Relaxed point defects in NiSi64 (R-3m)

Each is one defect in a periodic cell, named by the atoms that it adds and removes. Nearby atoms may have rearranged, and its site needn't be the most stable one. Unless it was free, the lattice is the bulk crystal's, which may come from another functional.

One interstitial H atom (HNiSi64, net moment 1 μB), relaxed in r2SCAN with the lattice free:
66
Lattice="-7.7117 4.4524 6.3064 -7.7117 -4.4524 -6.3064 0 -8.9048 6.3064" pbc="T T T"
H -7.718 -4.452 -4.891
Si -7.718 -6.714 -3.529
Si -9.677 -3.321 -3.529
Si -5.759 -3.321 -3.529
Si -7.718 -4.452 -2.819
Si -7.718 -11.057 -0.423
Si -9.648 -7.792 -0.384
Si -5.788 -7.792 -0.384
Si -11.576 -4.453 -0.384
Si -7.718 -4.452 -0.43
Si -3.86 -4.453 -0.384
Si -13.438 -1.149 -0.423
Si -9.645 -1.11 -0.384
Si -5.79 -1.11 -0.384
Si -1.997 -1.149 -0.423
Si -7.718 -8.88 0.43
Si -9.637 -5.56 0.383
Si -5.798 -5.56 0.383
Si -11.553 -2.237 0.43
Si -7.718 -2.235 0.383
Si -3.882 -2.237 0.43
Si -11.57 -8.905 2.739
Si -3.866 -8.905 2.739
Si -13.501 -5.561 2.739
Si -9.64 -5.561 2.744
Si -5.796 -5.561 2.744
Si -1.935 -5.561 2.739
Si -7.718 -2.233 2.744
Si -9.648 1.111 2.739
Si -5.787 1.111 2.739
Si -7.718 -8.909 2.788
Si -11.578 -2.223 2.788
Si -3.857 -2.223 2.788
Si -11.572 -6.677 3.509
Si -7.718 -6.674 3.55
Si -3.864 -6.677 3.509
Si -9.642 -3.341 3.55
Si -5.793 -3.341 3.55
Si -7.718 -0.001 3.509
Si -9.658 -10.011 3.566
Si -5.778 -10.011 3.566
Si -13.502 -3.352 3.566
Si -1.933 -3.352 3.566
Si -11.562 0.008 3.566
Si -3.873 0.008 3.566
Si -11.562 -6.671 5.865
Si -7.718 -6.674 5.913
Si -3.874 -6.671 5.865
Si -9.643 -3.34 5.913
Si -5.793 -3.34 5.913
Si -7.718 -0.013 5.865
Si -13.454 -7.764 6.721
Si -9.65 -7.787 6.687
Si -5.786 -7.787 6.687
Si -1.981 -7.764 6.721
Si -11.572 -4.457 6.687
Si -7.718 -4.452 6.71
Si -3.864 -4.457 6.687
Si -9.64 -1.111 6.687
Si -5.796 -1.111 6.687
Si -7.718 2.172 6.721
Si -7.718 -4.452 9.079
Si -9.661 -5.574 9.834
Si -5.774 -5.574 9.834
Si -7.718 -2.208 9.834
Ni -7.718 -4.452 12.537

One interstitial Cu atom (CuNiSi64), relaxed in r2SCAN with the lattice free:
66
Lattice="-7.7078 4.4508 6.3235 -7.7119 -4.4578 -6.3236 -0.004 -8.9062 6.3219" pbc="T T T"
Si -7.727 -6.706 -3.544
Si -9.666 -3.356 -3.496
Si -5.779 -3.366 -3.514
Si -7.721 -4.476 -2.758
Si -13.486 -1.208 -0.456
Si -7.832 -11.125 -0.441
Si -9.695 -7.788 -0.418
Si -5.805 -7.73 -0.396
Si -11.591 -4.468 -0.37
Si -7.727 -4.471 -0.392
Si -3.865 -4.465 -0.369
Si -1.985 -1.166 -0.406
Si -9.656 -1.138 -0.373
Si -5.794 -1.129 -0.393
Cu -5.809 -10.052 0.021
Si -9.653 -5.574 0.399
Si -5.799 -5.542 0.45
Si -11.578 -2.247 0.433
Si -7.719 -2.247 0.398
Si -3.885 -2.246 0.437
Si -7.808 -8.87 0.456
Si -11.573 -8.934 2.75
Si -1.948 -5.578 2.744
Si -7.74 -8.921 2.813
Si -3.862 -8.92 2.774
Si -13.51 -5.582 2.783
Si -9.647 -5.589 2.759
Si -5.8 -5.581 2.809
Si -11.584 -2.237 2.79
Si -7.717 -2.244 2.762
Si -3.874 -2.236 2.797
Si -9.652 1.091 2.795
Si -5.788 1.088 2.75
Si -11.571 -6.711 3.532
Si -9.648 -3.36 3.536
Si -7.714 -0.019 3.55
Si -9.665 -10.036 3.593
Si -5.793 -10.037 3.561
Si -7.731 -6.694 3.586
Si -3.86 -6.697 3.555
Si -13.509 -3.351 3.571
Si -5.8 -3.352 3.584
Si -1.943 -3.358 3.55
Si -11.572 -0.022 3.6
Si -3.878 -0.014 3.595
Si -11.496 -6.744 5.89
Si -7.716 -6.692 5.945
Si -3.869 -6.698 5.912
Si -5.801 -3.354 5.948
Si -9.614 -3.338 5.895
Si -7.717 -0.031 5.909
Si -5.788 -7.816 6.714
Si -7.722 -4.473 6.737
Si -3.871 -4.478 6.718
Si -11.505 -4.438 6.741
Si -9.648 -1.124 6.713
Si -5.796 -1.128 6.74
Si -13.439 -7.894 6.783
Si -9.613 -7.835 6.762
Si -2.012 -7.829 6.799
Si -7.731 2.157 6.752
Si -7.731 -4.47 9.103
Si -5.787 -5.594 9.84
Si -9.659 -5.591 9.888
Si -7.74 -2.232 9.858
Ni -7.712 -4.45 12.628

One interstitial F atom (FNiSi64), relaxed in r2SCAN with the lattice free:
66
Lattice="-7.7017 4.4439 6.3451 -7.7092 -4.4509 -6.3493 -0.0023 -8.8918 6.3451" pbc="T T T"
Ni -7.691 -4.445 -6.113
Si -7.71 -6.716 -3.592
Si -9.668 -3.326 -3.592
Si -5.751 -3.325 -3.105
Si -7.752 -4.48 -2.839
Si -7.773 -11.082 -0.496
Si -13.48 -1.197 -0.496
Si -1.956 -1.134 -0.45
Si -9.621 -7.799 -0.414
Si -5.787 -7.794 -0.422
Si -11.561 -4.439 -0.414
Si -7.693 -4.446 -0.447
Si -9.64 -1.121 -0.422
Si -3.826 -4.462 -0.316
Si -5.773 -1.089 -0.316
Si -9.616 -5.556 0.333
Si -7.697 -8.908 0.404
Si -5.787 -5.572 0.382
Si -11.559 -2.218 0.404
Si -7.715 -2.232 0.382
Si -3.842 -2.223 0.435
Si -11.561 -8.915 2.705
Si -3.87 -8.929 2.733
Si -13.497 -5.562 2.705
Si -5.788 -5.571 2.749
Si -1.932 -5.567 2.735
Si -9.59 -5.541 2.682
Si -7.715 -2.234 2.749
Si -9.664 1.107 2.733
Si -5.783 1.104 2.735
Si -7.715 -8.915 2.778
Si -11.574 -2.23 2.778
Si -3.846 -2.225 2.795
Si -11.52 -6.655 3.383
Si -7.71 -6.68 3.549
Si -3.858 -6.694 3.504
Si -9.636 -3.344 3.549
Si -7.722 0 3.504
Si -9.652 -10.008 3.558
Si -13.489 -3.362 3.558
Si -1.924 -3.358 3.572
Si -5.787 -3.345 3.551
Si -3.866 0.006 3.572
Si -5.789 -9.932 3.692
Si -11.492 -0.054 3.692
Si -11.466 -6.625 5.711
Si -7.72 -6.679 5.925
Si -3.872 -6.674 5.871
Si -9.64 -3.353 5.925
Si -5.786 -3.345 5.917
Si -7.711 -0.023 5.871
Si -13.446 -7.767 6.176
Si -9.656 -7.791 6.696
Si -5.784 -7.757 6.736
Si -1.992 -7.774 6.74
Si -11.572 -4.473 6.696
Si -7.713 -4.457 6.718
Si -3.85 -4.458 6.692
Si -9.606 -1.138 6.736
Si -5.782 -1.112 6.692
Si -7.725 2.156 6.74
F -13.025 -7.524 7.902
Si -7.721 -4.462 9.089
Si -5.778 -5.574 9.845
Si -7.712 -2.224 9.845
Si -9.65 -5.576 9.88
